Relaxed structures from a DFT study of AlHMe2 adsorbed on bare RuAl(110)

They can include metastable forms and reference structures, such as a clean host or a free molecule. Learned potentials proposed many of the starting structures, and made any amorphous part.

A slab (Al33C2H7Ru32), relaxed in r2SCAN+rVV10 with the first 32 atoms held:
74
Lattice="11.9071 0 0 -5.9535 8.4196 0 0 0 27" pbc="T T F"
Al 1.488 0 5
Al 4.465 0 5
Al 7.442 0 5
Al 10.419 0 5
Ru 0 2.105 5
Ru 2.977 2.105 5
Ru 5.954 2.105 5
Ru 8.93 2.105 5
Al -1.488 4.21 5
Al 1.488 4.21 5
Al 4.465 4.21 5
Al 7.442 4.21 5
Ru -2.977 6.315 5
Ru 0 6.315 5
Ru 2.977 6.315 5
Ru 5.954 6.315 5
Ru 0 0 7.105
Ru 2.977 0 7.105
Ru 5.954 0 7.105
Ru 8.93 0 7.105
Al -1.488 2.105 7.105
Al 1.488 2.105 7.105
Al 4.465 2.105 7.105
Al 7.442 2.105 7.105
Ru -2.977 4.21 7.105
Ru 0 4.21 7.105
Ru 2.977 4.21 7.105
Ru 5.954 4.21 7.105
Al -4.465 6.315 7.105
Al -1.488 6.315 7.105
Al 1.488 6.315 7.105
Al 4.465 6.315 7.105
Al 4.458 -0.001 9.197
Al 7.427 0 9.187
Ru 0.004 2.104 9.196
Ru 2.975 2.109 9.188
Ru 5.95 2.102 9.194
Ru 8.933 2.098 9.203
Al -1.484 4.207 9.179
Al 1.485 4.215 9.192
Al 4.468 4.21 9.181
Al 7.439 4.203 9.193
Ru -2.977 6.308 9.189
Ru -0.003 6.317 9.192
Ru 2.977 6.321 9.205
Ru 5.957 6.312 9.197
Al -4.451 8.417 9.17
Al 4.473 8.418 9.206
Ru 2.935 0 11.293
Ru 5.934 0.005 11.282
Al 1.497 2.139 11.289
Al 4.452 2.091 11.289
Al 7.439 2.119 11.302
Al 10.427 2.056 11.285
Ru -2.95 4.2 11.272
Ru -0.023 4.21 11.286
Ru 2.992 4.216 11.274
Ru 5.934 4.207 11.284
Al -1.496 6.334 11.288
Al 1.477 6.305 11.301
Al 7.457 6.274 11.291
Al 4.469 6.352 11.287
Ru -5.889 8.411 11.297
Ru 8.869 0.001 11.379
H 8.496 0.042 12.999
Al 4.404 8.39 13.464
H 4.358 5.802 14.035
H -1.462 2.547 14.06
C 10.75 1.601 14.523
C 4.674 6.732 14.52
H -0.088 1.677 14.744
H 5.729 6.617 14.79
H 10.225 1.523 15.483
H 4.109 6.82 15.456

A slab (Al33C2H7Ru32), relaxed in r2SCAN+rVV10 with the first 32 atoms held:
74
Lattice="11.9071 0 0 -5.9535 8.4196 0 0 0 27" pbc="T T F"
Al 1.488 0 5
Al 4.465 0 5
Al 7.442 0 5
Al 10.419 0 5
Ru 0 2.105 5
Ru 2.977 2.105 5
Ru 5.954 2.105 5
Ru 8.93 2.105 5
Al -1.488 4.21 5
Al 1.488 4.21 5
Al 4.465 4.21 5
Al 7.442 4.21 5
Ru -2.977 6.315 5
Ru 0 6.315 5
Ru 2.977 6.315 5
Ru 5.954 6.315 5
Ru 0 0 7.105
Ru 2.977 0 7.105
Ru 5.954 0 7.105
Ru 8.93 0 7.105
Al -1.488 2.105 7.105
Al 1.488 2.105 7.105
Al 4.465 2.105 7.105
Al 7.442 2.105 7.105
Ru -2.977 4.21 7.105
Ru 0 4.21 7.105
Ru 2.977 4.21 7.105
Ru 5.954 4.21 7.105
Al -4.465 6.315 7.105
Al -1.488 6.315 7.105
Al 1.488 6.315 7.105
Al 4.465 6.315 7.105
Al 1.512 0 9.194
Al 4.447 0.002 9.196
Al 7.466 0.004 9.203
Al 10.395 0.007 9.242
Ru 0.007 2.091 9.196
Ru 2.977 2.111 9.186
Ru 5.952 2.094 9.192
Ru 8.92 2.103 9.193
Al -1.484 4.211 9.181
Al 1.485 4.213 9.188
Al 4.468 4.21 9.176
Al 7.436 4.211 9.188
Ru -2.977 6.311 9.194
Ru -0.004 6.328 9.188
Ru 2.982 6.322 9.197
Ru 5.951 6.325 9.199
Al 10.409 2.102 11.217
Ru 0.007 8.412 11.247
Al 1.497 2.118 11.29
Al 4.461 2.076 11.285
Al 7.44 2.119 11.288
Ru -2.97 4.221 11.272
Ru -0.007 4.223 11.28
Ru 3.001 4.202 11.271
Ru 5.928 4.199 11.272
Al -1.489 6.323 11.297
Al 1.495 6.289 11.254
Al 4.465 6.349 11.273
Al 7.433 6.294 11.303
Ru -2.974 8.413 11.311
Ru -5.887 8.413 11.386
Ru 8.889 0.014 11.51
H -5.493 8.12 12.97
Al 10.553 0.369 13.354
H 1.836 7.257 13.668
C 2.65 7.971 13.761
H 8.222 0.395 14.34
H 3.346 7.421 14.428
H -0.088 1.869 14.975
C 10.936 1.232 15.062
H 10.104 1.853 15.407
H 11.14 0.502 15.852

A slab (Al33C2H7Ru32), relaxed in rev-vdW-DF2 with the first 32 atoms held:
74
Lattice="11.9714 0 0 -5.9857 8.465 0 0 0 27.1458" pbc="T T F"
Al 1.496 0 5.027
Al 4.489 0 5.027
Al 7.482 0 5.027
Al 10.475 0 5.027
Ru 0 2.116 5.027
Ru 2.993 2.116 5.027
Ru 5.986 2.116 5.027
Ru 8.978 2.116 5.027
Al -1.496 4.233 5.027
Al 1.496 4.233 5.027
Al 4.489 4.233 5.027
Al 7.482 4.233 5.027
Ru -2.993 6.349 5.027
Ru 0 6.349 5.027
Ru 2.993 6.349 5.027
Ru 5.986 6.349 5.027
Ru 0 0 7.143
Ru 2.993 0 7.143
Ru 5.986 0 7.143
Ru 8.978 0 7.143
Al -1.496 2.116 7.143
Al 1.496 2.116 7.143
Al 4.489 2.116 7.143
Al 7.482 2.116 7.143
Ru -2.993 4.233 7.143
Ru 0 4.233 7.143
Ru 2.993 4.233 7.143
Ru 5.986 4.233 7.143
Al -4.489 6.349 7.143
Al -1.496 6.349 7.143
Al 1.496 6.349 7.143
Al 4.489 6.349 7.143
Al 1.51 0 9.213
Al 4.481 0.001 9.24
Al 7.474 0.001 9.233
Ru 0.004 2.117 9.245
Ru 2.991 2.122 9.239
Ru 5.982 2.112 9.245
Ru 8.98 2.11 9.249
Al -1.493 4.232 9.22
Al 1.494 4.24 9.234
Al 4.492 4.234 9.222
Al 7.479 4.227 9.235
Ru -2.994 6.344 9.239
Ru 5.99 6.349 9.245
Ru -0.003 6.354 9.243
Al 10.477 0.001 9.255
Ru 2.993 6.358 9.252
Ru 2.947 0.002 11.335
Ru 5.971 0.004 11.323
Ru -2.968 4.23 11.312
Ru -0.023 4.238 11.326
Ru 3.011 4.237 11.314
Ru 5.965 4.229 11.323
Ru -5.928 8.462 11.341
Ru 8.921 0.002 11.434
Al 4.478 2.099 11.375
Al 7.484 2.133 11.386
Al 10.478 2.079 11.358
Al 1.501 2.152 11.377
Al 1.493 6.338 11.385
Al 7.489 6.313 11.38
Al -1.505 6.373 11.374
Al 4.492 6.382 11.361
H 8.573 0.028 13.076
Al 4.456 8.447 13.534
H -1.47 2.577 14.102
H 4.46 5.84 14.076
C 10.797 1.633 14.592
C 4.717 6.78 14.595
H -0.104 1.713 14.844
H 5.762 6.696 14.934
H 10.237 1.563 15.542
H 4.079 6.842 15.495

A slab (Al33C2H7Ru32), relaxed in vdW-DF2 with the first 32 atoms held:
74
Lattice="12.2309 0 0 -6.1155 8.6486 0 0 0 27.7344" pbc="T T F"
Al 1.528 0 5.136
Al 4.586 0 5.136
Al 7.644 0 5.136
Al 10.702 0 5.136
Ru 0 2.162 5.136
Ru 3.058 2.162 5.136
Ru 6.116 2.162 5.136
Ru 9.173 2.162 5.136
Al -1.529 4.324 5.136
Al 1.529 4.324 5.136
Al 4.586 4.324 5.136
Al 7.644 4.324 5.136
Ru -3.058 6.487 5.136
Ru 0 6.487 5.136
Ru 3.058 6.487 5.136
Ru 6.116 6.487 5.136
Ru 0 0 7.298
Ru 3.058 0 7.298
Ru 6.116 0 7.298
Ru 9.173 0 7.298
Al -1.528 2.162 7.298
Al 1.529 2.162 7.298
Al 4.586 2.162 7.298
Al 7.644 2.162 7.298
Ru -3.058 4.324 7.298
Ru 0 4.324 7.298
Ru 3.058 4.324 7.298
Ru 6.116 4.324 7.298
Al -4.586 6.487 7.298
Al -1.528 6.487 7.298
Al 1.529 6.487 7.298
Al 4.586 6.487 7.298
Al 4.576 0 9.436
Al 7.645 0 9.444
Ru 9.172 2.149 9.444
Ru 0.005 2.159 9.438
Ru 3.056 2.166 9.435
Ru 6.113 2.155 9.441
Al -1.526 4.323 9.42
Al 1.525 4.331 9.432
Al 4.589 4.325 9.422
Al 7.641 4.317 9.433
Ru -3.058 6.482 9.435
Ru -0.002 6.493 9.439
Ru 3.056 6.499 9.445
Ru 6.121 6.489 9.439
Al -4.575 8.648 9.42
Al 10.7 -0.001 9.462
Ru 3.015 0.001 11.586
Ru 6.096 0.003 11.567
Al 4.575 2.147 11.618
Al 10.704 2.135 11.572
Al 1.528 2.188 11.614
Al 7.647 2.171 11.622
Ru -3.039 4.325 11.561
Ru -0.018 4.33 11.575
Ru 3.067 4.323 11.562
Ru 6.099 4.319 11.571
Al -1.538 6.508 11.617
Al 1.527 6.482 11.62
Al 4.585 6.506 11.574
Al 7.649 6.457 11.617
Ru -6.081 8.644 11.609
Ru 9.134 0.001 11.741
H 8.874 0.019 13.437
Al 4.532 8.627 13.944
H -1.553 2.563 14.541
H 4.483 6.037 14.527
C 11.037 1.634 14.996
C 4.847 6.957 14.995
H -0.118 1.746 15.169
H 5.915 6.821 15.202
H 10.561 1.541 15.98
H 4.343 7.056 15.965

A slab (Al33C2H7Ru32), relaxed in rev-vdW-DF2 with the first 32 atoms held:
74
Lattice="11.9714 0 0 -5.9857 8.465 0 0 0 27.1458" pbc="T T F"
Al 1.496 0 5.027
Al 4.489 0 5.027
Al 7.482 0 5.027
Al 10.475 0 5.027
Ru 0 2.116 5.027
Ru 2.993 2.116 5.027
Ru 5.986 2.116 5.027
Ru 8.978 2.116 5.027
Al -1.496 4.233 5.027
Al 1.496 4.233 5.027
Al 4.489 4.233 5.027
Al 7.482 4.233 5.027
Ru -2.993 6.349 5.027
Ru 0 6.349 5.027
Ru 2.993 6.349 5.027
Ru 5.986 6.349 5.027
Ru 0 0 7.143
Ru 2.993 0 7.143
Ru 5.986 0 7.143
Ru 8.978 0 7.143
Al -1.496 2.116 7.143
Al 1.496 2.116 7.143
Al 4.489 2.116 7.143
Al 7.482 2.116 7.143
Ru -2.993 4.233 7.143
Ru 0 4.233 7.143
Ru 2.993 4.233 7.143
Ru 5.986 4.233 7.143
Al -4.489 6.349 7.143
Al -1.496 6.349 7.143
Al 1.496 6.349 7.143
Al 4.489 6.349 7.143
Al 1.496 0.001 9.229
Al 7.484 0 9.229
Al 10.473 0.007 9.218
Ru -0.003 2.126 9.231
Ru 2.999 2.127 9.24
Ru 5.979 2.115 9.248
Ru 8.982 2.118 9.241
Al 7.498 4.232 9.241
Ru -2.99 6.349 9.242
Ru -0.003 6.339 9.232
Ru 2.999 6.339 9.241
Ru 5.98 6.351 9.25
Al -1.497 8.458 9.217
Al -1.5 4.234 9.254
Al 1.497 4.232 9.268
Al 4.484 4.234 9.261
Ru 5.956 0.003 11.307
Ru 9.01 0.02 11.317
Ru 11.934 0.001 11.313
Al 1.497 2.041 11.313
Al 1.496 6.422 11.316
Ru -2.963 8.444 11.312
Al 4.465 2.14 11.358
Al 7.482 2.088 11.362
Al -1.482 2.164 11.376
Ru 0.05 4.232 11.41
Ru 6.011 4.232 11.412
Ru 8.956 4.237 11.389
Al -1.476 6.307 11.382
Al 4.463 6.322 11.356
Al -4.495 6.387 11.362
Ru 2.888 4.231 11.547
H 7.438 4.408 12.44
H 0.332 4.238 13.257
C 1.516 4.245 13.281
Al 4.571 4.233 13.367
H 1.691 3.36 13.911
H 1.687 5.137 13.903
C 4.563 4.243 15.327
H 4.03 3.364 15.722
H 5.586 4.231 15.731
H 4.055 5.141 15.713

A slab (Al33C2H7Ru32), relaxed in vdW-DF2 with the first 32 atoms held:
74
Lattice="12.2309 0 0 -6.1155 8.6486 0 0 0 27.7344" pbc="T T F"
Al 1.528 0 5.136
Al 4.586 0 5.136
Al 7.644 0 5.136
Al 10.702 0 5.136
Ru 0 2.162 5.136
Ru 3.058 2.162 5.136
Ru 6.116 2.162 5.136
Ru 9.173 2.162 5.136
Al -1.529 4.324 5.136
Al 1.529 4.324 5.136
Al 4.586 4.324 5.136
Al 7.644 4.324 5.136
Ru -3.058 6.487 5.136
Ru 0 6.487 5.136
Ru 3.058 6.487 5.136
Ru 6.116 6.487 5.136
Ru 0 0 7.298
Ru 3.058 0 7.298
Ru 6.116 0 7.298
Ru 9.173 0 7.298
Al -1.528 2.162 7.298
Al 1.529 2.162 7.298
Al 4.586 2.162 7.298
Al 7.644 2.162 7.298
Ru -3.058 4.324 7.298
Ru 0 4.324 7.298
Ru 3.058 4.324 7.298
Ru 6.116 4.324 7.298
Al -4.586 6.487 7.298
Al -1.528 6.487 7.298
Al 1.529 6.487 7.298
Al 4.586 6.487 7.298
Al 1.523 0.011 9.431
Al 4.592 0 9.425
Al 10.707 0 9.425
Ru -0.004 2.174 9.424
Ru 3.061 2.176 9.445
Ru 6.115 2.17 9.439
Ru 9.174 2.154 9.427
Al -1.557 4.327 9.43
Al 7.669 4.322 9.431
Ru -3.058 6.495 9.432
Ru -0.005 6.475 9.43
Ru 3.058 6.475 9.446
Ru 6.118 6.48 9.442
Al 1.522 8.642 9.431
Al 1.555 4.324 9.46
Al 4.571 4.328 9.493
Ru -0.051 4.321 11.533
Ru 3.075 0.013 11.563
Ru 12.208 0.022 11.578
Al 7.652 2.118 11.591
Al 1.518 2.155 11.577
Al 4.6 2.182 11.584
Al 10.676 2.176 11.604
Al -1.545 6.481 11.612
Al 1.514 6.49 11.591
Al 4.592 6.477 11.572
Al -4.58 6.561 11.582
Ru -0.016 8.638 11.573
Ru 3.069 8.644 11.562
Ru 6.168 4.322 11.667
Ru 9.139 4.325 11.655
Ru 3.025 4.325 11.795
H 7.647 4.809 12.649
Al 4.697 4.372 13.716
H 1.625 4.246 13.955
C 2.652 4.295 14.307
H 2.801 3.409 14.935
H 2.719 5.19 14.934
H 6.705 4.488 15.357
C 5.62 4.493 15.468
H 5.333 5.417 15.982
H 5.337 3.658 16.118
